Relaxed point defects in HfO2 (Pnma)

Each is one defect in a periodic cell, named by the atoms that it adds and removes. Nearby atoms may have rearranged, and its site needn't be the most stable one. Unless it was free, the lattice is the bulk crystal's, which may come from another functional.

One O vacancy (Hf84O167, charge +2), relaxed in r2SCAN:
251
Lattice="-11.082 6.6335 6.4679 5.541 3.3168 12.9358 11.082 9.9503 0" pbc="T T T"
Hf 6.907 7.479 0.684
O 8.434 9.122 1.022
O 2.908 2.49 1.083
O 0.065 2.526 2.149
O 5.618 5.749 2.242
O 0.127 5.766 2.217
O 5.642 9.117 2.204
Hf 4.145 4.141 2.542
Hf -1.43 4.155 2.509
Hf 4.138 7.463 2.541
Hf 9.613 10.772 2.48
O 7.499 7.444 2.73
O 1.995 7.458 2.74
O 7.5 10.778 2.719
O 2.015 4.137 2.765
O -2.029 2.485 3.687
O -2.005 5.793 3.73
O 3.54 5.812 3.727
O 3.54 9.126 3.725
O 9.047 9.11 3.69
O 3.536 12.442 3.735
Hf 1.272 2.513 3.839
Hf -4.152 5.804 3.931
Hf 1.405 5.818 3.941
Hf 6.931 5.798 3.935
Hf 1.403 9.111 3.944
Hf 6.911 9.119 3.918
Hf 6.915 12.439 3.92
O 10.88 10.773 4.206
O -5.657 4.146 4.266
O -0.147 4.114 4.274
O -0.124 7.446 4.266
O 5.413 7.454 4.265
O -0.105 10.785 4.267
O 5.41 10.78 4.258
O -2.878 4.116 5.432
O 2.637 7.48 5.43
O 8.207 7.479 5.447
O -2.903 10.821 5.416
O 8.179 10.78 5.419
O 2.699 4.25 5.486
O -2.878 7.437 5.455
O 2.656 10.773 5.452
O 2.658 14.102 5.459
Hf 9.69 9.135 5.731
Hf 9.696 12.419 5.725
Hf -6.914 5.801 5.797
Hf -1.364 5.777 5.768
Hf 4.155 5.862 5.774
Hf -1.376 9.109 5.785
Hf 4.158 9.143 5.773
Hf -1.366 12.434 5.757
Hf 4.155 12.442 5.777
O 0.873 2.359 5.898
O -4.758 5.789 5.995
O 0.765 5.799 5.976
O 6.321 5.811 5.972
O -4.765 9.138 5.969
O 0.76 9.117 5.979
O 6.308 9.127 5.964
O 0.779 12.436 5.967
O 6.305 12.426 5.973
O 0.79 15.749 5.97
O -0.709 4.075 6.937
O 10.237 10.78 6.942
O -0.782 14.081 6.928
O 4.778 4.201 7.016
O -6.291 7.461 6.98
O -0.79 7.454 6.967
O 4.774 7.489 6.962
O -6.307 10.779 6.962
O -0.78 10.783 6.96
O 4.771 10.789 6.976
O 4.773 14.093 6.977
Hf 1.418 4.121 7.116
Hf -9.714 7.464 7.14
Hf -4.151 7.466 7.117
Hf 6.915 10.766 7.149
Hf 1.37 7.457 7.173
Hf 6.916 7.479 7.171
Hf -4.16 10.807 7.152
Hf 1.371 10.776 7.164
Hf 1.367 14.082 7.169
Hf 6.927 14.06 7.15
O 2.863 2.341 7.372
Hf 12.311 10.78 7.363
O -2.616 5.723 7.501
O 2.888 5.873 7.505
O -2.669 9.149 7.479
O 2.881 9.12 7.498
O 8.418 9.116 7.488
O -2.653 12.446 7.499
O 2.879 12.442 7.502
O 8.421 12.457 7.491
O 2.905 15.752 7.544
O 11.246 12.33 8.644
O 0.062 15.705 8.618
O 0.107 5.797 8.665
O 5.677 5.833 8.691
O 0.102 9.117 8.677
O 5.659 9.119 8.676
O 11.244 9.237 8.653
O 0.119 12.458 8.676
O 5.618 12.478 8.716
O -5.559 5.802 8.774
O -5.547 9.123 8.762
Hf -6.965 7.46 9.049
Hf -1.385 7.457 9.013
Hf 4.134 7.472 8.994
Hf -1.408 10.771 9.007
Hf 4.134 10.779 9.01
Hf 9.646 10.785 9.026
Hf -1.434 14.078 8.969
Hf 4.141 14.097 9.015
Hf 9.664 14.11 8.968
O 2.032 4.115 9.141
Hf 4.191 4.179 9.051
O -9.172 7.458 9.185
O -3.556 7.451 9.152
O 1.981 7.463 9.217
O 7.547 7.471 9.217
O -3.579 10.761 9.214
O 1.982 10.773 9.209
O 7.507 10.793 9.208
O 2.01 14.101 9.231
O 7.49 14.112 9.216
O 13.12 10.785 9.283
O -2.005 5.796 10.193
O 3.538 5.807 10.2
O -2.015 9.113 10.197
O 3.533 9.119 10.189
O 9.084 9.117 10.184
O -2.013 12.437 10.185
O 3.533 12.424 10.196
O 14.658 12.446 10.173
O 9.075 12.456 10.166
Hf 1.268 15.722 10.311
Hf -4.158 5.824 10.4
Hf 1.383 5.786 10.374
Hf 6.956 5.827 10.409
O -7.701 8.94 10.438
Hf -4.158 9.089 10.394
Hf 1.386 9.11 10.401
Hf 6.923 9.124 10.396
Hf 1.398 12.416 10.403
Hf 6.927 12.443 10.406
Hf 12.501 12.448 10.419
O 3.378 15.935 10.441
O 5.451 4.15 10.729
O -5.599 7.467 10.731
O -0.122 7.452 10.726
O 5.414 7.471 10.732
O -0.133 10.78 10.725
O 5.404 10.776 10.74
O -0.152 14.111 10.737
O 10.987 14.063 10.664
O -5.734 10.713 10.784
O 10.932 10.794 10.758
O 5.342 14.157 10.787
O 2.627 4.117 11.872
O 8.198 7.447 11.922
O -2.908 7.458 11.9
O 2.641 7.465 11.906
O -2.864 10.82 11.924
O 2.647 10.769 11.91
O 8.194 10.782 11.898
O 8.201 14.066 11.902
O 2.698 13.996 11.955
Hf -1.387 5.81 12.242
Hf 4.165 5.815 12.233
Hf -1.377 9.142 12.245
Hf 4.162 9.114 12.227
Hf 9.702 9.124 12.234
Hf 4.146 12.383 12.247
Hf 9.705 12.424 12.221
Hf 15.259 12.425 12.221
Hf -1.368 12.461 12.234
Hf -6.806 9.255 12.272
Hf 4.271 15.625 12.276
O 0.76 5.795 12.42
O 6.321 5.815 12.447
O 0.764 9.127 12.443
O 6.319 9.118 12.439
O 0.767 12.441 12.438
O 6.304 12.433 12.438
O 11.845 12.439 12.447
O 0.864 15.873 12.37
O 11.847 9.133 12.455
O -4.713 9.161 12.465
O 6.359 15.72 12.465
O 4.752 17.417 13.301
O 4.763 4.141 13.395
O -0.777 7.468 13.42
O 4.753 7.472 13.407
O -0.774 10.795 13.437
O 4.778 10.752 13.446
O 10.304 10.769 13.443
O 10.301 14.091 13.413
O -0.713 14.162 13.416
O 4.771 14.047 13.491
Hf -4.164 7.464 13.636
Hf 1.364 7.463 13.613
Hf 6.905 7.477 13.641
Hf -4.122 10.813 13.644
Hf 1.375 10.783 13.644
Hf 6.918 10.772 13.631
Hf 1.417 14.116 13.584
Hf 6.953 14.065 13.639
Hf 12.435 14.098 13.608
O 2.857 15.909 13.838
O 2.883 5.781 13.943
O -2.635 9.127 13.971
O 2.886 9.112 13.967
O 8.421 9.113 13.96
O 2.883 12.378 13.98
O 8.422 12.431 13.957
O -2.62 12.493 13.974
O 8.441 15.747 13.967
O -5.413 9.09 15.108
O 0.107 9.133 15.15
O 0.119 12.447 15.141
O 5.659 15.803 15.112
O 11.179 15.76 15.137
O 5.658 12.414 15.172
Hf 4.152 17.417 15.419
Hf -1.389 7.47 15.474
Hf -1.376 10.778 15.489
Hf 4.139 10.769 15.477
Hf -1.397 14.094 15.453
Hf 4.183 14.067 15.524
Hf 9.684 14.103 15.47
O 2.031 14.135 15.615
O 1.973 7.465 15.658
O -3.53 10.792 15.681
O 1.991 10.776 15.691
O 7.529 14.098 15.679
O 7.556 17.418 15.672
O 3.572 15.758 16.642
O -1.995 9.127 16.685
O 3.531 12.436 16.684
O -1.975 12.451 16.675
Hf 1.382 12.46 16.841
Hf -4.138 9.112 16.857
Hf 1.421 15.762 16.893
Hf 6.937 15.769 16.858
O -0.08 14.143 17.146
O -0.102 10.784 17.21
O 5.436 17.422 17.18
O -2.867 10.793 18.407
O 2.639 17.418 18.365
Hf -1.381 12.427 18.738

One Hf vacancy (Hf83O168, charge -4), relaxed in r2SCAN:
251
Lattice="-11.082 6.6335 6.4679 5.541 3.3168 12.9358 11.082 9.9503 0" pbc="T T T"
Hf 6.909 7.461 0.697
O 8.351 9.059 1
O 3.031 2.676 1.157
O 5.633 5.82 2.218
O 5.637 9.114 2.215
O -0.003 2.594 2.284
Hf 4.089 4.136 2.48
Hf 4.125 7.444 2.536
Hf 9.769 10.776 2.509
Hf -1.425 4.166 2.56
O 7.562 10.772 2.714
O 1.919 4.166 2.784
O 1.972 7.462 2.75
O 7.505 7.451 2.758
O -2.036 2.489 3.75
O -2.045 5.838 3.746
O 3.511 5.802 3.737
O 3.527 9.118 3.735
O 9.049 9.115 3.74
O 3.537 12.43 3.726
Hf 1.358 2.474 3.889
Hf -4.174 5.812 3.941
Hf 1.363 5.809 3.948
Hf 6.897 5.79 3.936
Hf 1.382 9.126 3.948
Hf 6.933 9.124 3.927
Hf 6.931 12.426 3.912
O -5.645 4.105 4.244
O 5.421 10.769 4.248
O -0.202 4.218 4.335
O -0.144 7.489 4.291
O 5.389 7.458 4.276
O -0.121 10.79 4.27
O 10.921 10.778 4.296
O -2.905 10.768 5.443
O 2.63 10.794 5.443
O 2.67 14.128 5.446
O -2.893 4.17 5.465
O 2.658 4.177 5.479
O -2.899 7.483 5.472
O 2.634 7.483 5.453
O 8.177 7.465 5.456
O 8.195 10.761 5.461
Hf -6.986 5.841 5.815
Hf -1.383 5.801 5.77
Hf 4.148 5.8 5.771
Hf -1.39 9.12 5.778
Hf 4.16 9.121 5.77
Hf 9.7 9.126 5.76
Hf 9.702 12.441 5.766
Hf -1.372 12.46 5.767
Hf 4.18 12.453 5.764
O 0.727 15.698 5.897
O 0.781 2.492 5.963
O -4.798 5.824 5.974
O 0.772 5.824 6.003
O 6.294 5.8 5.98
O -4.804 9.107 5.977
O 0.764 9.142 5.997
O 6.308 9.118 5.972
O 6.341 12.415 5.96
O 0.783 12.488 6.005
O -6.268 10.82 6.935
O 4.76 10.786 6.935
O 4.826 14.047 6.93
O -0.773 4.145 6.979
O 4.766 4.147 6.977
O -6.346 7.459 7.002
O -0.781 7.467 6.975
O 4.759 7.469 6.966
O -0.784 10.793 6.954
O 10.316 10.786 6.961
O -0.81 14.094 6.972
Hf 1.375 4.152 7.176
Hf -4.208 7.465 7.186
Hf 1.362 7.483 7.184
Hf 6.909 7.455 7.178
Hf -4.181 10.776 7.161
Hf 1.36 10.833 7.169
Hf 6.907 10.771 7.177
Hf 12.461 10.778 7.17
Hf 6.912 14.102 7.163
Hf 1.363 14.264 7.151
O 2.885 2.5 7.506
O -2.657 5.813 7.507
O 2.887 5.828 7.509
O -2.658 9.13 7.51
O 2.889 9.141 7.502
O 8.432 9.123 7.502
O -2.67 12.435 7.494
O 8.437 12.431 7.5
O 2.923 12.451 7.517
O 3.039 15.56 7.622
O 5.668 9.163 8.648
O -5.416 5.768 8.656
O 0.111 5.806 8.699
O 5.665 5.821 8.686
O -5.43 9.136 8.66
O 0.094 9.114 8.694
O 11.212 9.153 8.663
O 0.054 12.392 8.716
O 5.662 12.403 8.674
O 11.207 12.446 8.688
O 0.001 15.646 8.752
Hf 4.097 14.099 8.942
Hf 4.159 4.152 9.023
Hf -7.116 7.46 8.963
Hf -1.416 7.461 9.011
Hf 4.137 7.476 9.008
Hf -1.419 10.775 9.006
Hf 4.126 10.796 8.985
Hf 9.689 10.787 9.004
Hf -1.427 14.073 9.024
Hf 9.684 14.096 9.012
O 2.005 4.154 9.213
O -3.569 7.461 9.211
O 1.987 7.467 9.219
O 7.532 7.477 9.219
O -3.572 10.78 9.206
O 1.965 10.786 9.209
O 7.543 10.781 9.219
O 13.091 10.794 9.208
O 1.923 14.069 9.246
O 7.537 14.081 9.208
O -9.148 7.458 9.322
O -2.027 5.801 10.198
O 3.561 5.819 10.217
O -7.576 9.138 10.21
O -2.039 9.118 10.201
O 3.524 9.147 10.177
O 9.085 9.124 10.2
O -2.053 12.41 10.213
O 3.525 12.434 10.19
O 9.077 12.433 10.203
O 14.651 12.437 10.214
O 3.513 15.728 10.205
Hf -4.195 5.798 10.376
Hf 1.407 5.801 10.429
Hf 6.949 5.795 10.44
Hf -4.203 9.118 10.379
Hf 1.383 9.119 10.421
Hf 6.922 9.124 10.408
Hf 1.366 12.427 10.413
Hf 6.92 12.437 10.403
Hf 12.497 12.45 10.427
Hf 1.362 15.758 10.357
O 5.431 4.154 10.708
O -5.717 7.453 10.7
O -0.147 7.469 10.734
O 5.405 7.564 10.689
O -5.686 10.774 10.726
O 5.41 10.77 10.737
O 10.96 10.785 10.722
O 5.415 14.081 10.716
O 10.945 14.102 10.731
O -0.159 10.763 10.753
O -0.202 14.023 10.798
O 2.546 4.147 11.843
O 8.207 7.43 11.916
O -2.902 7.453 11.917
O 2.598 7.507 11.876
O -2.907 10.777 11.928
O 2.626 10.773 11.908
O 8.174 10.758 11.917
O 2.652 14.061 11.935
O 8.179 14.075 11.917
O 2.696 17.41 11.975
Hf -1.399 5.804 12.233
Hf -6.937 9.117 12.237
Hf -1.406 9.13 12.24
Hf 4.166 9.104 12.224
Hf 9.711 9.106 12.243
Hf 4.153 12.43 12.226
Hf 9.691 12.427 12.242
Hf -1.388 12.452 12.234
Hf 4.149 15.758 12.23
Hf 4.193 5.773 12.285
Hf 15.277 12.469 12.285
O 0.731 5.818 12.44
O 6.263 5.866 12.366
O -4.791 9.113 12.434
O 11.857 9.134 12.434
O 11.82 12.428 12.441
O 0.783 15.752 12.428
O 6.299 15.75 12.431
O 0.736 9.133 12.451
O 6.323 9.072 12.473
O 0.764 12.42 12.465
O 6.307 12.42 12.453
O 4.575 4.147 13.425
O -0.8 7.463 13.436
O 4.722 7.468 13.439
O 4.761 10.764 13.416
O 10.295 10.772 13.427
O -0.776 14.107 13.438
O 4.761 14.084 13.418
O 10.297 14.088 13.426
O 4.776 17.41 13.449
O -0.806 10.786 13.455
Hf 6.9 7.298 13.622
Hf -4.172 7.46 13.637
Hf 1.361 7.472 13.634
Hf 6.902 10.729 13.637
Hf -4.173 10.773 13.644
Hf 1.37 14.089 13.635
Hf 6.897 14.087 13.638
Hf 12.452 14.102 13.625
Hf 1.354 10.771 13.651
O 2.804 5.864 13.928
O -2.688 9.108 13.951
O 2.867 9.129 13.955
O 8.45 9.102 13.992
O 2.899 12.42 13.972
O 8.423 12.422 13.971
O -2.676 12.46 13.955
O 2.892 15.738 13.973
O 8.415 15.736 13.961
O 0.127 9.115 15.129
O 0.13 12.454 15.132
O 5.667 15.714 15.122
O 11.19 15.731 15.132
O -5.412 9.123 15.154
O 5.598 9.17 15.186
O 5.64 12.443 15.157
Hf -1.401 7.45 15.477
Hf -1.395 10.787 15.509
Hf 4.127 10.788 15.468
Hf -1.398 14.114 15.472
Hf 4.137 14.094 15.462
Hf 9.678 14.082 15.467
Hf 4.152 17.41 15.48
O 1.98 7.469 15.685
O -3.529 10.786 15.677
O 1.991 10.79 15.676
O 1.997 14.097 15.667
O 7.533 14.084 15.679
O 7.534 17.402 15.679
O -1.97 9.09 16.635
O -1.968 12.477 16.64
O 3.531 12.446 16.672
O 3.535 15.739 16.656
Hf -4.13 9.14 16.906
Hf 1.377 12.448 16.879
Hf 1.396 15.767 16.87
Hf 6.924 15.753 16.874
O -0.074 10.784 17.161
O -0.088 14.138 17.168
O 5.419 17.323 17.154
O -2.736 10.777 18.275
O 2.625 17.392 18.349
Hf -1.449 12.395 18.756
